Relaxed structures from a DFT study of these cases:
- an O vacancy near the interface of amorphous Al2O3 on amorphous InGa3Zn2O8
- an O vacancy with added N near the interface of amorphous Al2O3 on amorphous InGa3Zn2O8

They can include metastable forms and reference structures, such as a clean host or a free molecule. Learned potentials proposed many of the starting structures, and made any amorphous part.

A periodic cell (Al52Ga30In10NO157Zn20, charge +4, net moment 1 μB), relaxed in r2SCAN:
270
Lattice="11 0 0 0 11 0 0 0 25.3497" pbc="T T T"
Ga 8.501 3.798 0.012
O 9.754 5.246 0.13
In 2.489 3.782 0.393
O 0.877 7.716 0.358
N 0.21 8.849 0.443
O 7.396 9.168 0.377
Zn 7.097 0.116 0.614
Zn 3.609 0.63 0.644
O 5.757 6.997 0.881
Ga 3.803 7.099 0.869
Ga 5.621 4.98 1.002
O 5.753 3.08 1.161
O 3.772 5.274 1.26
O 0.01 0.822 1.455
In 0.076 5.994 1.48
O 3.087 9.996 1.542
Ga 8.609 8.7 1.639
Zn 1.228 10.255 1.575
O 2.928 2.176 1.671
O 8.766 3.317 1.748
Zn 10.585 2.756 2.087
O 6.026 0.31 2.254
O 8.658 10.458 2.26
O 0.83 4.23 2.365
O 9.745 7.48 2.477
Ga 5.969 2.068 2.625
O 3.967 7.762 2.605
O 6.164 5.35 2.833
Ga 5.726 7.219 3.126
Ga 10.064 0.194 3.182
Zn 7.991 4.236 3.229
O 7.317 8.182 3.196
Ga 3.676 9.736 3.265
O 1.083 6.662 3.441
O 0.355 9.827 3.437
Ga 2.827 1.975 3.47
Ga 10.953 8.06 3.845
In 7.03 10.271 3.796
O 4.612 2.53 3.874
O 7.259 2.503 3.862
O 2.773 0.252 3.969
O 10.096 1.86 4.031
Zn 4.83 4.555 3.979
Ga 1.353 4.678 4.073
Zn 2.93 7.009 4.195
Zn 8.497 7.08 4.299
O 5.183 9.672 4.327
O 3.116 5.133 4.649
O 1.768 2.841 4.663
O 8.546 5.284 4.676
O 2.788 8.799 4.885
O 8.796 10.77 4.883
O 5.087 7.152 4.967
Ga 8.372 1.643 5.069
Zn 1.557 10.365 5.074
O 9.945 7.942 5.386
Ga 5.452 2.376 5.579
O 5.9 4.17 5.685
O 6.629 0.969 5.818
Zn 10.789 2.842 5.799
O 0.544 4.697 5.759
Ga 4.442 8.796 5.891
Zn 4.827 5.877 6.352
O 8.856 2.752 6.467
In 2.452 3.809 6.605
In 7.755 4.816 6.587
O 0.509 10.223 6.612
Zn 10.79 6.237 6.71
In 9.245 9.642 6.696
O 4.035 2.369 6.752
O 4.485 10.419 6.89
O 7.178 9.191 7.059
O 1.447 7.021 7.317
Ga 6.269 10.765 7.259
O 0.963 2.419 7.455
O 9.268 5.716 7.611
O 6.29 6.097 7.602
O 3.697 5.079 7.712
O 4.204 8.048 7.707
Ga 0.923 8.678 7.729
Zn 1.448 0.514 7.837
O 9.031 0.214 8.144
O 10.168 8.623 8.32
O 6.203 1.156 8.532
Ga 4.507 1.928 8.471
In 8.137 2.126 8.486
Ga 3.863 9.829 8.622
O 7.172 3.994 8.702
Zn 2.95 6.695 8.687
In 6.227 7.865 8.732
O 2.011 9.642 8.783
O 3.228 0.743 8.924
Ga 5.446 4.856 8.881
Ga 0.418 2.764 9.25
Zn 8.886 5.093 9.382
O 9.671 3.209 9.533
O 5.541 9.745 9.489
O 4.603 3.31 9.672
O 0.329 0.909 9.752
O 1.696 3.99 9.767
O 4.891 6.324 9.921
O 7.812 7.328 9.939
Ga 9.542 7.892 9.87
Ga 9.665 10.983 9.887
Zn 2.018 0.158 10.429
Zn 6.327 0.229 10.522
O 10.097 6.257 10.465
O 2.123 7.011 10.525
O 8.222 1.026 10.557
Ga 3.152 3.384 10.816
O 9.883 9.46 10.93
In 0.851 5.454 11.162
O 3.075 9.824 11.257
O 2.508 1.821 11.551
In 9.178 2.601 11.693
Ga 4.508 6.402 11.744
Zn 7.908 6.364 11.742
O 0.024 3.584 11.939
Ga 2.242 8.333 11.853
O 5.367 1.026 12.001
O 3.558 4.737 12.011
O 8.209 4.474 12.086
O 6.132 6.952 12.385
Zn 3.768 0.126 12.552
O 10.356 1.116 12.808
Ga 1.147 1.58 12.839
Ga 9.916 9.113 12.811
O 3.528 7.501 12.933
O 8.542 7.881 12.939
O 0.694 8.358 12.964
O 0.717 5.67 13.273
Ga 6.213 1.883 13.365
O 2.047 0.081 13.496
Ga 6.784 8.284 13.534
O 8.064 2.145 13.601
O 6.003 3.696 13.624
Al 0.089 4.097 13.66
Al 7.834 4.131 13.799
Zn 4.128 4.186 13.751
O 6.582 10.076 13.761
O 1.306 2.898 14.075
Al 0.773 7.09 14.256
O 9.751 10.061 14.38
Ga 9.482 0.977 14.577
O 9.577 4.09 14.566
O 7.526 5.644 14.764
Al 3.791 7.537 14.772
O 4.254 5.749 15.003
O 5.55 1.394 15.075
O 5.807 7.658 15.082
O 3.417 9.322 15.093
Al 2.055 10.506 15.153
O 2.15 6.839 15.274
O 10.381 7.318 15.275
Al 6.516 10.882 15.303
O 3.329 3.48 15.488
Al 5.92 5.831 15.622
Al 8.83 6.518 15.688
Al 1.479 2.563 15.846
O 8.121 0.395 15.904
O 10.574 1.956 15.889
Al 2.617 5.177 15.894
Al 9.995 9.027 15.871
O 2.307 1.008 16.037
O 0.707 9.701 16.039
Al 4.847 2.74 16.118
O 8.325 8.244 16.064
O 0.896 4.324 16.158
Al 9.893 3.625 16.388
O 5.887 4.16 16.462
O 5.798 9.856 16.523
Al 6.646 8.254 16.718
Al 4.13 9.392 16.738
O 8.194 2.911 16.935
O 9.066 5.233 16.922
O 4.184 7.694 17.082
O 6.774 6.407 17.181
Al 7.411 4.455 17.347
Al 8.108 1.252 17.462
O 4.403 1.97 17.602
O 2.964 10.248 17.628
O 2.738 5.348 17.651
Al 1.206 9.665 17.777
Al 2.768 1.074 17.894
O 1.642 2.591 17.85
Al 1.247 4.409 18.19
Al 2.989 7.021 18.178
O 1.529 8.004 18.247
O 10.318 9.135 18.165
O 6.665 0.686 18.337
O 10.381 3.51 18.276
O 6.994 8.592 18.443
O 9.473 0.853 18.525
O 0.191 5.778 18.548
O 1.001 0.262 18.619
Al 0.033 1.864 18.604
Al 7.38 6.894 18.905
Al 9.573 5.11 18.996
Al 10.885 7.468 18.956
Al 5.221 1.603 19.134
O 7.635 4.78 19.095
O 9.109 6.907 19.178
Al 6.523 10.118 19.32
Al 9.58 10.271 19.366
O 3.517 1.006 19.643
O 4.887 9.393 19.655
O 3.518 6.871 19.855
O 5.984 2.961 20.109
O 6.069 6.48 20.056
O 1.861 4.448 20.201
O 0.563 1.955 20.348
O 8.067 10.09 20.25
Al 1.113 0.195 20.478
Al 6.242 4.742 20.463
O 5.781 0.474 20.612
Al 5.053 7.88 20.605
O 2.282 9.813 20.56
Al 3.952 10.569 20.641
O 0.472 7.371 20.663
O 9.852 4.817 20.828
O 10.604 10.278 20.778
Al 3.056 5.563 20.911
Al 1.375 3.138 21.326
Al 6.578 1.834 21.401
Al 1.922 8.248 21.417
O 4.492 4.699 21.503
Al 0.264 5.787 21.595
O 6.359 8.542 21.725
O 8.292 2.119 21.834
Al 8.855 3.848 21.926
O 3.747 8.221 21.864
Al 7.748 9.521 21.89
O 7.3 4.784 21.965
O 2.058 6.339 22.224
O 1.145 0.345 22.291
O 2.775 2.467 22.261
O 0.6 4.158 22.521
O 4.016 10.961 22.504
Al 10.852 10.088 22.585
Al 4.231 3.382 22.666
O 9.274 9.067 22.715
O 5.729 2.425 22.836
O 1.034 8.693 23.009
O 7.214 10.956 22.954
Al 2.578 0.845 23.053
O 10.662 6.431 23.265
Al 8.506 1.226 23.432
Al 6.907 5.676 23.432
Al 4.356 7.894 23.41
Al 5.469 10.723 23.503
O 9.294 3.686 23.628
O 5.496 6.621 23.678
Al 9.509 7.672 23.759
O 10.095 0.509 23.868
Al 1.467 7.001 23.905
O 7.916 7.023 24.073
Al 10.905 4.489 24.174
O 5.313 9.127 24.227
O 4.16 3.462 24.429
O 3.106 7.51 24.59
O 2.031 0.75 24.721
Al 5.813 2.55 24.727
O 6.793 4.513 24.822
O 5.258 0.789 24.927
O 7.65 1.873 24.872
O 1.358 5.414 24.932
Al 6.502 7.917 24.851
Al 0.327 1.232 25.025
O 0.44 2.98 25.15
O 9.947 8.674 25.334

A periodic cell (Al52Ga30In10NO157Zn20, charge +4, net moment 1 μB), relaxed in r2SCAN:
270
Lattice="11 0 0 0 11 0 0 0 25.3497" pbc="T T T"
Ga 8.511 3.83 0.01
O 9.778 5.27 0.114
O 0.658 7.778 0.156
O 7.542 9.171 0.343
In 2.511 3.795 0.395
O 10.325 9.44 0.595
Zn 7.117 0.129 0.663
Zn 3.567 0.594 0.653
O 5.8 7.037 0.896
Ga 3.85 7.111 0.871
Ga 5.659 5.003 1.016
O 5.77 3.101 1.167
O 3.809 5.288 1.249
O 0.011 0.871 1.486
In 0.105 6.032 1.456
O 2.965 9.97 1.54
Zn 1.093 10.122 1.511
O 2.946 2.179 1.661
O 8.783 3.355 1.746
Ga 8.627 8.822 1.75
Zn 10.611 2.804 2.024
O 5.942 0.3 2.259
O 0.863 4.258 2.34
O 8.552 10.598 2.335
O 9.721 7.498 2.476
Ga 5.932 2.064 2.62
O 3.978 7.78 2.602
O 6.173 5.387 2.849
Ga 10.053 0.27 3.171
Zn 7.99 4.231 3.24
Ga 5.737 7.264 3.154
O 7.318 8.252 3.249
Ga 3.621 9.739 3.252
O 1.083 6.695 3.391
O 0.299 9.847 3.425
Ga 2.812 1.979 3.458
O 7.246 2.49 3.845
Ga 10.94 8.071 3.843
O 4.593 2.552 3.873
In 6.967 10.348 3.878
O 2.766 0.265 3.982
Zn 4.834 4.574 3.977
O 10.079 1.907 4.063
Ga 1.354 4.68 4.059
Zn 2.926 7.014 4.177
Zn 8.488 7.088 4.302
O 5.13 9.656 4.317
O 3.109 5.145 4.637
O 1.762 2.853 4.652
O 8.532 5.292 4.684
O 2.738 8.797 4.876
O 8.789 10.793 4.923
O 5.064 7.16 4.978
Ga 8.364 1.661 5.077
Zn 1.518 10.382 5.055
O 9.95 7.937 5.392
Ga 5.427 2.38 5.574
O 5.892 4.168 5.689
O 0.532 4.716 5.738
O 6.588 0.948 5.786
Zn 10.767 2.866 5.797
Ga 4.394 8.803 5.89
Zn 4.813 5.879 6.356
O 8.82 2.768 6.483
In 2.436 3.82 6.597
In 7.744 4.823 6.595
O 0.499 10.234 6.612
O 4.013 2.376 6.749
Zn 10.772 6.256 6.692
In 9.235 9.658 6.702
O 4.459 10.423 6.888
O 7.165 9.198 7.056
O 1.431 7.028 7.318
Ga 6.243 10.763 7.267
O 0.944 2.436 7.449
O 9.264 5.716 7.615
O 6.277 6.101 7.603
O 3.681 5.084 7.713
O 4.184 8.054 7.711
Ga 0.911 8.685 7.725
Zn 1.436 0.527 7.83
O 9.02 0.223 8.156
O 10.156 8.631 8.321
O 6.191 1.176 8.513
Ga 4.49 1.938 8.467
In 8.126 2.136 8.5
Ga 3.843 9.834 8.624
O 7.165 4.008 8.723
Zn 2.931 6.698 8.686
In 6.217 7.874 8.723
O 1.993 9.65 8.786
O 3.212 0.752 8.92
Ga 5.439 4.863 8.889
Ga 0.41 2.773 9.249
Zn 8.878 5.097 9.384
O 9.665 3.216 9.541
O 5.537 9.767 9.466
O 4.591 3.317 9.67
O 0.321 0.919 9.753
O 1.686 3.997 9.771
O 4.885 6.334 9.923
O 7.797 7.354 9.944
Ga 9.53 7.905 9.873
Ga 9.66 10.99 9.894
Zn 2.006 0.159 10.426
Zn 6.325 0.234 10.517
O 10.071 6.266 10.479
O 2.099 7.015 10.518
O 8.213 1.032 10.564
Ga 3.143 3.391 10.818
O 9.884 9.468 10.938
In 0.831 5.461 11.163
O 3.075 9.824 11.243
O 2.509 1.822 11.549
In 9.181 2.601 11.699
Ga 4.524 6.397 11.747
Zn 7.924 6.364 11.741
Ga 2.243 8.331 11.845
O 0.025 3.585 11.944
O 5.372 1.026 12.001
O 3.567 4.737 12.013
O 8.213 4.473 12.091
O 6.146 6.942 12.394
Zn 3.771 0.129 12.538
O 10.362 1.108 12.808
Ga 1.152 1.576 12.839
Ga 9.926 9.114 12.821
O 3.537 7.503 12.921
O 8.556 7.876 12.945
O 0.703 8.359 12.967
O 0.719 5.672 13.276
Ga 6.223 1.875 13.367
O 2.058 0.077 13.491
Ga 6.8 8.278 13.54
O 8.073 2.14 13.606
O 6.011 3.688 13.629
Al 0.098 4.096 13.665
Zn 4.138 4.178 13.748
Al 7.839 4.127 13.802
O 6.596 10.071 13.761
O 1.316 2.895 14.073
Al 0.783 7.092 14.262
O 9.764 10.054 14.396
Ga 9.492 0.967 14.581
O 9.585 4.086 14.57
O 7.534 5.639 14.767
Al 3.804 7.533 14.754
O 4.266 5.746 14.997
O 5.56 1.386 15.076
O 5.815 7.654 15.084
O 3.437 9.315 15.089
Al 2.076 10.5 15.146
O 2.167 6.838 15.27
O 10.397 7.311 15.289
Al 6.527 10.875 15.303
O 3.342 3.476 15.488
Al 5.93 5.829 15.624
Al 8.842 6.511 15.689
Al 1.498 2.559 15.842
O 8.13 0.391 15.906
O 10.587 1.951 15.888
Al 2.638 5.179 15.894
Al 10.01 9.02 15.897
O 2.325 1.004 16.03
O 0.732 9.691 16.029
Al 4.86 2.735 16.116
O 8.333 8.235 16.062
O 0.917 4.323 16.155
Al 9.891 3.612 16.386
O 5.894 4.158 16.463
O 5.815 9.849 16.526
Al 6.659 8.247 16.723
Al 4.148 9.379 16.735
O 8.196 2.904 16.937
O 9.071 5.224 16.923
O 4.206 7.687 17.101
O 6.782 6.401 17.186
Al 7.416 4.452 17.347
Al 8.116 1.245 17.464
O 4.419 1.966 17.602
O 2.987 10.242 17.621
O 2.752 5.345 17.655
O 1.659 2.587 17.844
Al 1.232 9.656 17.762
Al 2.787 1.067 17.887
O 10.321 9.123 18.128
Al 1.245 4.404 18.155
Al 3.005 7.017 18.19
O 1.541 7.997 18.239
O 6.677 0.678 18.341
O 10.393 3.498 18.262
O 7.017 8.587 18.446
O 9.488 0.842 18.515
O 0.194 5.768 18.525
O 1.018 0.251 18.599
Al 0.049 1.853 18.592
Al 7.391 6.887 18.911
Al 10.9 7.454 18.946
Al 9.582 5.098 18.992
Al 5.235 1.595 19.136
O 7.644 4.775 19.095
O 9.122 6.898 19.186
Al 6.54 10.11 19.323
Al 9.593 10.257 19.349
O 3.531 0.997 19.641
O 4.913 9.38 19.67
O 3.512 6.881 19.878
O 5.999 2.949 20.112
O 6.074 6.47 20.058
O 1.843 4.466 20.233
O 0.586 1.937 20.33
O 8.087 10.094 20.252
Al 1.14 0.175 20.456
Al 6.255 4.731 20.461
O 2.314 9.797 20.54
O 5.791 0.466 20.617
O 0.515 7.331 20.64
Al 5.081 7.877 20.632
Al 3.976 10.562 20.646
O 10.634 10.245 20.749
O 9.872 4.783 20.812
Al 3.078 5.553 20.923
Al 1.392 3.108 21.325
Al 6.591 1.823 21.41
Al 1.963 8.223 21.383
O 4.511 4.681 21.499
Al 0.32 5.729 21.552
O 6.401 8.524 21.733
O 8.302 2.12 21.837
Al 8.867 3.846 21.928
O 3.78 8.219 21.889
Al 7.764 9.537 21.895
O 7.309 4.782 21.965
O 2.095 6.32 22.237
O 1.164 0.332 22.266
O 2.796 2.444 22.254
O 0.619 4.114 22.526
O 4.03 10.947 22.517
Al 10.883 10.072 22.558
Al 4.244 3.366 22.666
O 9.292 9.077 22.722
O 5.741 2.411 22.846
O 1.065 8.68 22.948
O 7.222 10.966 22.955
Al 2.584 0.827 23.054
O 10.678 6.376 23.198
Al 8.515 1.242 23.444
Al 6.885 5.679 23.423
Al 4.355 7.912 23.454
Al 5.483 10.736 23.524
O 9.303 3.679 23.634
O 5.48 6.621 23.706
Al 9.519 7.611 23.658
O 10.108 0.535 23.852
Al 1.471 7.007 23.882
O 7.923 7.014 24.029
Al 10.923 4.49 24.163
O 5.356 9.133 24.253
O 4.167 3.457 24.426
O 3.08 7.561 24.636
O 2.01 0.729 24.714
Al 5.81 2.542 24.743
O 6.804 4.534 24.827
O 5.24 0.788 24.949
O 7.646 1.872 24.886
O 1.381 5.422 24.929
Al 6.564 7.935 24.864
Al 0.319 1.237 25.036
O 0.447 2.988 25.164
N 10.495 8.373 25.201

A periodic cell (Al52Ga30In10NO157Zn20, charge +2, net moment 1 μB), relaxed in r2SCAN:
270
Lattice="11 0 0 0 11 0 0 0 25.3497" pbc="T T T"
Ga 8.461 3.808 0.045
O 9.754 5.174 -0.001
N 0.345 8.243 0.044
O 7.501 9.198 0.254
In 2.525 3.801 0.364
Zn 7.247 0.137 0.573
Zn 3.497 0.567 0.676
Ga 5.638 5.032 0.923
O 6.064 6.918 0.871
O 5.744 3.116 1.13
Ga 3.322 7.085 1.097
O 3.802 5.295 1.189
In 0.088 6.015 1.365
O 10.977 1.011 1.474
Zn 1.288 9.154 1.539
Ga 8.668 8.637 1.558
O 3.028 9.947 1.602
O 2.919 2.197 1.664
O 8.72 3.463 1.815
O 1.736 7.201 2.074
O 6.169 0.387 2.183
O 8.784 10.407 2.188
Zn 10.509 2.828 2.254
O 9.785 7.379 2.327
O 0.67 4.374 2.55
Ga 6.038 2.133 2.61
O 4.207 7.831 2.599
O 6.128 5.296 2.801
Ga 5.906 7.191 2.807
Ga 10.268 0.155 2.988
O 7.4 8.226 3.077
Zn 7.942 4.417 3.308
Ga 3.777 9.753 3.28
O 0.277 9.59 3.401
Ga 2.839 1.937 3.461
In 7.131 10.249 3.661
O 4.633 2.524 3.846
O 7.284 2.58 3.898
Zn 4.699 4.597 3.88
O 2.751 0.223 3.993
O 10.182 1.75 4.037
Zn 2.54 7.116 3.954
Ga 10.463 7.908 3.962
Ga 1.285 4.725 4.261
O 5.264 9.912 4.378
O 3.083 5.333 4.553
O 0.626 6.629 4.558
O 1.87 2.872 4.68
O 8.41 5.529 4.737
O 2.965 8.749 4.853
Zn 1.524 10.132 4.931
O 8.689 10.813 4.936
Ga 8.417 1.658 5.034
O 5.633 7.323 5.044
Zn 7.658 7.292 5.012
O 9.385 8.125 5.417
Ga 5.481 2.492 5.558
O 5.841 4.286 5.578
Zn 10.911 2.631 5.817
Ga 4.599 8.802 5.842
O 6.695 1.192 6.01
O 0.63 4.463 6.032
Zn 4.908 5.965 6.247
O 8.981 2.745 6.431
Zn 10.879 6.206 6.506
In 7.801 4.758 6.587
O 0.571 10.113 6.561
In 2.506 3.72 6.707
In 9.24 9.743 6.74
O 4.109 2.344 6.802
O 4.5 10.398 6.921
O 7.178 9.241 7.18
Ga 6.27 10.819 7.181
O 1.054 2.209 7.511
O 9.339 5.782 7.521
O 1.387 6.961 7.549
O 3.778 5.094 7.633
O 6.368 6.117 7.584
Zn 1.714 0.393 7.67
O 4.266 8.026 7.68
Ga 0.9 8.65 7.785
O 9.152 0.284 8.185
O 6.964 3.771 8.347
In 8.133 2.092 8.42
O 10.173 8.766 8.434
Ga 4.615 1.891 8.512
Zn 3.034 6.698 8.632
O 6.231 0.999 8.661
Ga 3.943 9.76 8.651
Ga 5.436 4.829 8.753
In 6.288 7.83 8.772
O 2.062 9.644 8.761
O 3.321 0.707 8.969
Ga 0.434 2.66 9.248
Zn 9.421 5.168 9.264
O 9.682 3.232 9.477
O 4.622 3.304 9.679
O 1.708 3.926 9.737
O 5.494 9.58 9.69
O 4.947 6.262 9.873
Ga 9.601 7.917 9.94
O 0.289 0.941 10.004
O 7.915 7.24 9.954
Ga 9.671 10.985 9.952
Zn 2.006 0.134 10.37
O 10.399 6.349 10.434
Zn 6.323 0.158 10.555
O 8.225 1.038 10.587
O 2.428 6.991 10.674
Ga 3.174 3.33 10.793
O 9.833 9.471 11.027
In 1.061 5.429 11.222
O 3.031 9.851 11.3
O 2.525 1.806 11.582
Ga 4.325 6.481 11.631
In 9.166 2.627 11.672
Zn 7.75 6.328 11.704
O 0.02 3.611 11.931
O 5.36 1.038 12.004
O 3.437 4.739 11.989
Ga 2.234 8.393 11.97
O 8.198 4.491 12.096
O 5.999 6.992 12.32
Zn 3.723 0.199 12.531
Ga 1.111 1.584 12.819
O 10.311 1.164 12.861
Ga 9.842 9.073 12.881
O 3.488 7.525 13.033
O 8.468 7.834 12.969
O 0.65 8.35 13.003
O 0.754 5.664 13.317
Ga 6.184 1.912 13.36
O 2.004 0.091 13.504
Ga 6.696 8.272 13.497
O 8.027 2.186 13.615
O 5.958 3.725 13.615
Al 0.072 4.103 13.655
Zn 4.093 4.245 13.724
Al 7.814 4.133 13.8
O 6.56 10.068 13.755
O 1.279 2.896 14.072
Al 0.768 7.09 14.295
O 9.723 10.058 14.429
Ga 9.464 0.99 14.595
O 9.565 4.118 14.57
O 7.493 5.641 14.768
Al 3.769 7.554 14.841
O 4.219 5.754 15.032
O 5.521 1.402 15.07
O 5.784 7.654 15.088
O 3.406 9.354 15.121
Al 2.044 10.529 15.155
O 2.124 6.862 15.341
O 10.365 7.326 15.295
Al 6.492 10.888 15.286
O 3.301 3.491 15.487
Al 5.892 5.829 15.624
Al 8.807 6.527 15.669
Al 1.469 2.583 15.841
O 8.087 0.423 15.892
O 10.56 1.976 15.91
Al 2.594 5.186 15.913
Al 9.985 9.033 15.935
O 2.299 1.028 16.043
O 0.708 9.716 16.039
Al 4.817 2.747 16.112
O 8.308 8.238 16.08
O 0.882 4.341 16.16
Al 9.88 3.648 16.389
O 5.864 4.16 16.458
O 5.793 9.859 16.518
Al 6.632 8.253 16.716
Al 4.123 9.419 16.758
O 8.174 2.932 16.929
O 9.037 5.252 16.918
O 4.15 7.712 17.075
O 6.73 6.405 17.189
Al 7.384 4.471 17.342
Al 8.073 1.274 17.454
O 4.388 1.994 17.611
O 2.963 10.276 17.646
O 2.729 5.364 17.671
O 1.629 2.617 17.846
Al 1.212 9.69 17.767
Al 2.756 1.103 17.898
O 10.277 9.156 18.107
Al 1.237 4.427 18.211
Al 2.964 7.044 18.192
O 1.501 8.025 18.227
O 6.637 0.695 18.315
O 10.36 3.533 18.269
O 6.964 8.59 18.442
O 9.457 0.876 18.489
O 0.166 5.798 18.52
O 0.981 0.285 18.59
Al 0.011 1.885 18.578
Al 7.338 6.896 18.921
Al 10.856 7.485 18.93
Al 9.549 5.13 18.98
O 7.604 4.79 19.09
Al 5.21 1.621 19.15
O 9.078 6.923 19.158
Al 6.489 10.118 19.311
Al 9.564 10.304 19.337
O 3.48 1.032 19.646
O 4.854 9.375 19.648
O 3.457 6.923 19.885
O 6.028 6.474 20.074
O 5.982 2.93 20.154
O 1.848 4.471 20.189
O 8.051 10.149 20.209
O 0.549 1.984 20.312
Al 1.119 0.219 20.446
Al 6.217 4.718 20.469
O 2.279 9.821 20.52
O 5.736 0.453 20.565
O 0.457 7.394 20.617
Al 3.941 10.581 20.628
Al 5.051 7.903 20.668
O 10.599 10.315 20.735
O 9.829 4.844 20.804
Al 3.026 5.595 20.934
Al 1.36 3.153 21.308
Al 1.931 8.256 21.377
Al 6.591 1.717 21.47
O 4.472 4.714 21.485
Al 0.236 5.832 21.578
O 8.311 2.139 21.743
O 6.397 8.585 21.678
Al 8.837 3.861 21.89
O 3.747 8.232 21.928
Al 7.719 9.644 21.873
O 7.291 4.796 21.958
O 1.144 0.401 22.239
O 2.764 2.497 22.238
O 2.013 6.384 22.222
O 0.562 4.185 22.483
O 4.005 10.98 22.479
Al 4.235 3.386 22.641
Al 10.839 10.161 22.562
O 9.237 9.176 22.687
O 7.125 0.103 22.845
O 5.727 2.445 22.836
O 1.018 8.771 22.898
Al 2.573 0.868 23.033
O 10.587 6.498 23.163
Al 6.801 5.692 23.396
Al 8.669 1.522 23.452
Al 4.221 7.89 23.54
Al 5.434 10.74 23.526
O 9.3 3.434 23.602
Al 9.404 7.701 23.629
O 5.373 6.603 23.705
O 10.142 0.574 23.884
O 7.829 7.041 23.921
Al 1.302 7.157 23.911
Al 10.936 4.422 24.154
O 5.29 9.125 24.226
O 4.149 3.486 24.395
O 2.047 0.718 24.686
Al 5.774 2.532 24.732
O 6.796 4.494 24.745
O 2.93 7.623 24.703
Al 6.505 7.938 24.835
O 5.182 0.802 24.927
O 7.647 1.881 24.899
O 1.294 5.509 24.905
Al 0.395 1.234 25.106
O 0.595 2.997 25.071
O 9.998 8.417 25.212
